Relaxed structures from a DFT study of interstitial F in amorphous In-Ga-Zn oxide (In:Ga:Zn = 3:1:2)

They can include metastable forms and reference structures, such as a clean host or a free molecule. Learned potentials proposed many of the starting structures, and made any amorphous part.

A periodic cell (FGa12In36O96Zn24, charge -1), relaxed in r2SCAN:
169
Lattice="12.8724 0 0 0 12.8724 0 0 0 12.8724" pbc="T T T"
O 0.806 3.082 0.139
O 8.328 9.272 0.064
O 8.866 5.074 0.231
In 2.57 11.967 0.227
O 4.572 2.273 0.294
In 1.857 7.531 0.254
In 11.694 12.13 0.309
O 3.805 10.409 0.519
Zn 2.4 2.082 0.673
Zn 9.047 10.977 0.802
Ga 11.924 2.66 0.876
O 11.883 4.82 0.99
O 10.929 10.368 1.033
Ga 7.131 5.293 1.092
In 5.787 0.812 1.195
Zn 8.473 2.433 1.248
Ga 11.778 8.797 1.286
O 12.292 0.862 1.42
O 7.491 7.058 1.373
Ga 4.819 7.466 1.492
Ga 0.891 4.611 1.634
O 10.456 7.512 1.592
In 4.656 3.895 1.694
Zn 10.131 4.954 1.764
O 3.017 7.558 1.841
O 2.384 0.523 1.941
O 10.223 2.867 1.997
O 7.013 3.703 1.972
O 2.59 3.813 2.087
In 7.493 9.025 2.062
O 7.702 11.05 2.108
O 5.332 5.823 2.222
O 7.537 1.125 2.347
Zn 4.436 10.552 2.279
O 5.491 8.837 2.539
O 0.206 9.108 2.567
O 12.836 3.072 2.732
O 5.113 12.343 2.709
O 0.872 6.006 2.985
O 4.953 2.279 3.072
In 0.536 0.902 3.3
O 9.175 5.409 3.324
F 11.263 11.78 3.285
In 1.861 8.043 3.517
Ga 11.138 2.894 3.599
In 7.183 12.331 3.61
In 3.674 0.73 3.65
In 9.873 7.311 3.678
O 3.253 9.912 3.671
In 6.915 2.654 3.807
O 8.665 8.956 3.821
Zn 2.504 3.803 4.139
Zn 5.659 5.82 4.182
In 12.488 10.316 4.195
O 1.006 11.948 4.229
O 11.643 1.429 4.636
O 2.164 1.909 4.62
O 4.14 4.679 4.746
O 3.46 7.334 4.715
O 11.599 7.552 4.718
In 4.917 8.901 4.657
O 8.922 2.592 4.758
In 12.742 5.781 4.83
O 6.393 10.598 4.803
O 11.237 4.203 4.946
O 8.829 11.888 4.898
O 6.82 4.368 5.102
O 6.272 7.384 5.111
Ga 8.203 10.186 5.089
Zn 10.614 12.628 5.052
O 6.713 0.916 5.17
O 1.048 9.081 5.22
In 8.954 4.687 5.312
In 2.425 10.855 5.37
O 3.716 12.642 5.548
O 1.682 4.974 5.655
O 9.229 6.723 5.801
Ga 3.239 6.022 5.974
O 11.582 11.144 5.952
Ga 8.204 1.456 6.107
Zn 5.244 3.85 6.148
Zn 5.349 11.669 6.136
O 4.194 10.028 6.345
In 11.038 2.596 6.471
O 9.854 0.878 6.71
In 2.765 1.373 6.705
Zn 10.883 7.183 6.741
In 7.57 7.484 6.705
O 8.441 9.592 6.83
O 12.735 6.467 6.92
O 4.646 2.355 7.115
In 0.704 8.458 7.234
Zn 10.24 10.352 7.227
O 0.56 0.848 7.318
O 9.47 3.95 7.277
O 4.472 5.354 7.295
O 1.546 10.638 7.316
O 2.649 7.396 7.415
Zn 1.012 5.018 7.608
Zn 4.229 8.636 7.632
O 11.439 8.887 7.631
O 12.366 3.651 7.699
O 7.543 2.109 7.76
In 12.708 11.807 7.769
O 6.236 11.974 7.804
O 2.168 3.065 7.89
O 6.166 8.35 8.023
O 7.4 5.767 8.078
In 5.754 1.093 8.339
Ga 0.577 2.306 8.42
O 3.397 0.34 8.55
Ga 7.736 3.878 8.496
O 10.752 11.78 8.505
Zn 9.552 0.682 8.635
Zn 5.656 6.407 8.589
O 10.231 6.538 8.633
In 7.132 10.275 8.606
In 3.807 4.16 8.923
In 10.816 4.483 9
In 2.88 11.218 8.96
O 10.685 2.186 9.193
O 3.571 9.261 9.331
O 6.015 3.744 9.445
O 1.896 5.262 9.387
O 0.5 8.209 9.449
In 2.484 7.297 9.626
In 11.061 8.209 9.629
Zn 8.588 6.346 9.728
O 8.829 9.648 9.701
O 0.903 11.457 9.705
O 8.435 12.685 9.904
O 8.869 4.335 9.967
O 4.397 6.307 10.004
O 0.487 2.1 10.232
O 5.426 1.099 10.392
Zn 3.407 1.187 10.406
O 6.113 10.238 10.538
In 10.03 11.354 10.478
O 12.218 4.686 10.582
O 3.387 3.191 10.728
Ga 11.519 1.842 10.765
O 11.372 9.832 10.864
Zn 0.818 0.052 10.954
In 0.545 9.747 11.045
O 3.648 11.547 10.955
In 1.354 3.977 11.104
O 7.507 7.143 11.073
Zn 5.553 12.096 11.076
O 11.762 0.061 11.151
Zn 7.564 9.143 11.189
O 10.434 6.977 11.302
In 5.725 3.004 11.431
O 2.327 8.559 11.449
Zn 5.687 6.422 11.469
In 4.263 9.527 11.458
Zn 8.09 0.472 11.712
Zn 9.132 3.661 11.75
O 2.293 0.81 11.959
O 10.782 2.638 12.219
In 12.056 6.025 12.167
O 7.732 2.338 12.254
O 9.61 12.263 12.42
O 5.835 4.822 12.608
O 4.945 7.837 12.577
O 0.703 11.23 12.578
O 6.554 12.517 12.61
O 1.344 5.588 12.676
O 12.756 8.053 12.736
In 9.032 7.274 12.787

A periodic cell (FGa12In36O96Zn24, charge -1), relaxed in HSE06:
169
Lattice="12.8724 0 0 0 12.8724 0 0 0 12.8724" pbc="T T T"
O 0.799 3.085 0.143
O 8.318 9.257 0.071
O 8.868 5.075 0.232
In 1.854 7.519 0.231
In 2.559 11.977 0.228
O 4.615 2.268 0.302
In 11.694 12.138 0.3
O 3.819 10.453 0.513
Zn 2.395 2.083 0.678
Zn 9.068 10.949 0.803
Ga 11.93 2.65 0.889
O 11.888 4.828 1.011
O 10.956 10.372 1.018
Ga 7.127 5.288 1.076
In 5.798 0.789 1.187
Zn 8.467 2.438 1.26
Ga 11.779 8.794 1.294
O 12.294 0.85 1.429
O 7.479 7.05 1.361
Ga 4.791 7.461 1.491
Ga 0.894 4.609 1.64
O 10.441 7.531 1.6
In 4.667 3.88 1.696
Zn 10.122 4.942 1.768
O 2.989 7.59 1.827
O 2.393 0.52 1.944
O 10.23 2.864 2.005
O 7.013 3.715 1.984
O 2.602 3.809 2.071
In 7.48 9.014 2.059
O 7.713 11.033 2.11
O 5.306 5.817 2.21
O 7.523 1.125 2.343
Zn 4.434 10.559 2.282
O 5.483 8.828 2.528
O 0.178 9.098 2.6
O 12.841 3.056 2.729
O 5.123 12.356 2.708
O 0.887 5.985 3.006
O 4.947 2.298 3.098
In 0.547 0.906 3.304
O 9.192 5.416 3.34
F 11.26 11.772 3.296
In 1.849 8.047 3.516
In 3.685 0.738 3.65
Ga 11.148 2.886 3.6
In 7.209 12.325 3.604
In 9.876 7.311 3.68
O 3.248 9.912 3.668
In 6.91 2.647 3.809
O 8.629 8.916 3.822
Zn 2.513 3.8 4.137
Zn 5.667 5.804 4.174
In 12.507 10.347 4.199
O 1.017 11.956 4.225
O 11.647 1.429 4.643
O 2.171 1.903 4.615
In 4.902 8.893 4.642
O 3.428 7.349 4.726
O 11.586 7.495 4.728
O 8.92 2.615 4.755
O 4.131 4.701 4.757
In 12.749 5.762 4.837
O 6.392 10.595 4.787
O 11.252 4.194 4.939
O 8.845 11.849 4.873
O 6.813 4.353 5.102
O 6.238 7.379 5.122
Ga 8.193 10.168 5.079
Zn 10.608 12.625 5.064
O 6.762 0.909 5.152
O 1.04 9.092 5.218
In 8.943 4.692 5.311
In 2.429 10.853 5.366
O 3.706 12.63 5.528
O 1.68 4.969 5.667
O 9.209 6.716 5.816
Ga 3.233 6.02 5.97
O 11.595 11.144 5.959
Ga 8.203 1.511 6.121
Zn 5.348 11.662 6.121
Zn 5.216 3.846 6.157
O 4.196 10.019 6.318
In 11.038 2.619 6.457
O 9.848 0.908 6.706
In 2.779 1.365 6.703
Zn 10.88 7.161 6.742
In 7.554 7.491 6.69
O 8.434 9.585 6.821
O 12.745 6.47 6.92
O 4.678 2.264 7.012
In 0.701 8.454 7.216
Zn 10.249 10.334 7.239
O 0.6 0.84 7.335
O 9.485 3.95 7.266
O 4.449 5.338 7.312
O 1.552 10.641 7.313
O 2.64 7.399 7.422
Zn 1.011 5.022 7.616
Zn 4.208 8.659 7.63
O 11.441 8.864 7.634
O 12.375 3.631 7.702
O 7.51 2.15 7.754
In 12.723 11.811 7.758
O 6.216 11.964 7.808
O 2.213 3.064 7.911
O 6.154 8.35 8.007
O 7.402 5.776 8.081
In 5.744 1.089 8.323
Ga 0.613 2.31 8.417
Ga 7.713 3.894 8.511
O 10.777 11.778 8.502
O 3.391 0.337 8.554
Zn 9.604 0.679 8.634
Zn 5.65 6.414 8.569
In 7.098 10.266 8.603
O 10.262 6.514 8.656
In 3.785 4.232 8.992
In 10.816 4.456 9.004
In 2.868 11.23 8.969
O 10.689 2.204 9.22
O 3.554 9.275 9.332
O 1.878 5.289 9.41
O 0.51 8.221 9.442
O 5.99 3.765 9.462
In 2.481 7.32 9.618
In 11.139 8.155 9.629
Zn 8.6 6.345 9.73
O 8.781 9.693 9.696
O 0.9 11.458 9.7
O 8.475 12.71 9.902
O 8.866 4.333 9.961
O 4.39 6.32 9.995
O 0.494 2.111 10.225
O 5.425 1.116 10.369
Zn 3.407 1.22 10.401
O 6.085 10.226 10.542
In 10.022 11.336 10.46
O 12.209 4.696 10.593
Ga 11.537 1.85 10.776
O 3.36 3.215 10.751
O 11.375 9.816 10.817
Zn 0.823 0.055 10.954
In 0.538 9.767 11.038
O 3.638 11.546 10.951
In 1.332 3.983 11.115
O 7.511 7.145 11.073
Zn 5.538 12.101 11.064
O 11.774 0.076 11.165
Zn 7.557 9.149 11.189
O 10.448 6.987 11.325
In 5.753 2.993 11.437
O 2.308 8.572 11.446
Zn 5.684 6.43 11.474
In 4.244 9.54 11.465
Zn 8.112 0.466 11.709
Zn 9.146 3.66 11.747
O 2.303 0.809 11.961
O 10.8 2.644 12.228
In 12.046 6.014 12.191
O 7.749 2.341 12.253
O 9.623 12.23 12.405
O 5.846 4.816 12.596
O 4.902 7.833 12.575
O 0.705 11.237 12.57
O 6.553 12.534 12.585
O 1.335 5.585 12.683
In 9.029 7.274 12.79
O 12.755 8.039 12.755

A periodic cell (Ga12In36O96Zn24), relaxed in r2SCAN:
168
Lattice="12.8724 0 0 0 12.8724 0 0 0 12.8724" pbc="T T T"
O 8.404 9.301 0.07
O 0.767 3.067 0.16
O 8.859 5.083 0.236
In 2.55 11.969 0.234
O 4.559 2.283 0.308
In 1.801 7.562 0.288
In 11.697 12.126 0.269
O 3.773 10.405 0.525
Zn 2.381 2.087 0.689
Ga 11.896 2.625 0.912
Zn 9.099 10.982 0.89
O 11.862 4.837 1.019
Ga 7.111 5.304 1.086
In 5.787 0.816 1.179
Zn 8.46 2.446 1.24
Ga 11.779 8.853 1.321
O 7.474 7.074 1.361
O 10.997 10.519 1.436
O 12.208 0.813 1.49
Ga 4.832 7.468 1.475
O 10.447 7.579 1.594
In 4.631 3.909 1.705
Ga 0.854 4.602 1.652
Zn 10.108 4.936 1.776
O 3.03 7.487 1.82
O 2.353 0.517 1.964
O 10.201 2.868 2.015
O 7.016 3.717 1.968
In 7.463 9.046 2.028
O 2.561 3.81 2.095
O 7.641 11.073 2.07
O 5.336 5.825 2.22
O 7.524 1.141 2.338
Zn 4.431 10.569 2.274
O 5.472 8.848 2.537
O 0.274 9.036 2.56
O 12.806 3.047 2.739
O 5.098 12.364 2.702
O 0.857 6.003 3.012
O 4.95 2.312 3.09
In 0.534 0.866 3.314
O 9.196 5.439 3.344
In 1.945 8.013 3.515
In 3.684 0.769 3.645
Ga 11.113 2.889 3.621
In 7.178 12.35 3.598
In 9.842 7.353 3.664
O 3.242 9.906 3.658
In 6.918 2.677 3.801
O 8.614 8.97 3.795
Zn 2.455 3.809 4.153
Zn 5.618 5.837 4.194
O 0.747 11.801 4.168
In 12.382 9.964 4.296
O 11.608 1.383 4.626
O 2.12 1.892 4.614
O 3.525 7.317 4.728
O 11.577 7.782 4.674
In 4.934 8.931 4.663
O 8.932 11.849 4.718
O 8.944 2.634 4.754
O 4.109 4.668 4.75
In 12.709 5.867 4.828
O 6.396 10.648 4.825
O 11.256 4.22 4.953
O 6.811 4.379 5.112
O 6.293 7.402 5.087
Ga 8.206 10.208 5.067
O 6.762 0.925 5.16
Zn 10.604 12.658 5.179
In 8.946 4.718 5.323
O 1.112 8.982 5.26
In 2.334 10.857 5.305
O 3.635 12.614 5.508
O 1.649 5.011 5.667
O 9.254 6.758 5.801
O 11.483 11.063 5.866
Ga 3.232 6.013 5.986
Ga 8.199 1.54 6.118
Zn 5.219 3.835 6.143
Zn 5.283 11.671 6.15
O 4.136 10.036 6.325
In 11.049 2.631 6.493
O 9.837 0.909 6.721
In 2.755 1.368 6.698
In 7.561 7.498 6.692
Zn 10.839 7.219 6.814
O 8.415 9.614 6.813
O 12.675 6.502 6.883
O 4.677 2.253 6.987
O 0.509 0.875 7.307
O 9.471 3.971 7.281
O 4.462 5.336 7.302
In 0.708 8.463 7.285
Zn 10.2 10.337 7.252
O 1.498 10.659 7.288
O 2.629 7.376 7.44
Zn 0.985 5.057 7.6
Zn 4.189 8.649 7.616
O 12.373 3.679 7.726
O 11.44 8.918 7.676
O 7.55 2.127 7.789
In 12.694 11.821 7.781
O 6.192 11.975 7.812
O 2.202 3.066 7.893
O 6.136 8.358 8
O 7.39 5.787 8.078
In 5.739 1.109 8.338
Ga 0.599 2.331 8.421
Ga 7.706 3.903 8.514
O 10.739 11.8 8.464
O 3.35 0.352 8.554
Zn 5.635 6.429 8.567
In 7.097 10.269 8.602
Zn 9.505 0.75 8.653
O 10.217 6.564 8.662
In 3.773 4.224 8.979
In 10.798 4.502 9.022
In 2.868 11.227 8.951
O 10.668 2.221 9.204
O 3.543 9.268 9.326
O 5.977 3.738 9.433
O 1.846 5.279 9.396
O 0.48 8.212 9.474
Zn 8.564 6.368 9.735
In 2.473 7.303 9.657
In 11.019 8.252 9.677
O 8.835 9.664 9.677
O 0.889 11.457 9.703
O 8.438 12.71 9.921
O 8.841 4.357 9.978
O 4.386 6.303 10.002
O 0.484 2.11 10.23
O 5.394 1.114 10.387
Zn 3.38 1.211 10.411
O 6.114 10.244 10.54
In 10.026 11.38 10.45
O 12.177 4.672 10.622
Ga 11.516 1.873 10.769
O 3.352 3.213 10.756
Zn 0.815 0.071 10.933
O 11.352 9.87 10.937
In 0.541 9.75 11.048
O 3.634 11.55 10.951
O 11.754 0.081 11.128
In 1.318 3.987 11.133
O 7.507 7.185 11.078
Zn 5.537 12.108 11.06
Zn 7.586 9.191 11.213
O 10.43 6.991 11.315
In 5.715 3.008 11.438
Zn 5.693 6.443 11.462
O 2.321 8.554 11.469
In 4.254 9.539 11.462
Zn 8.103 0.459 11.744
Zn 9.125 3.665 11.756
O 2.274 0.813 11.973
O 7.724 2.335 12.249
O 10.762 2.616 12.245
In 12.033 6.037 12.196
O 9.63 12.208 12.432
O 5.829 4.836 12.593
O 4.986 7.873 12.57
O 0.683 11.223 12.583
O 6.543 12.521 12.593
O 1.3 5.608 12.694
O 12.717 8.115 12.739
In 9.027 7.277 12.796
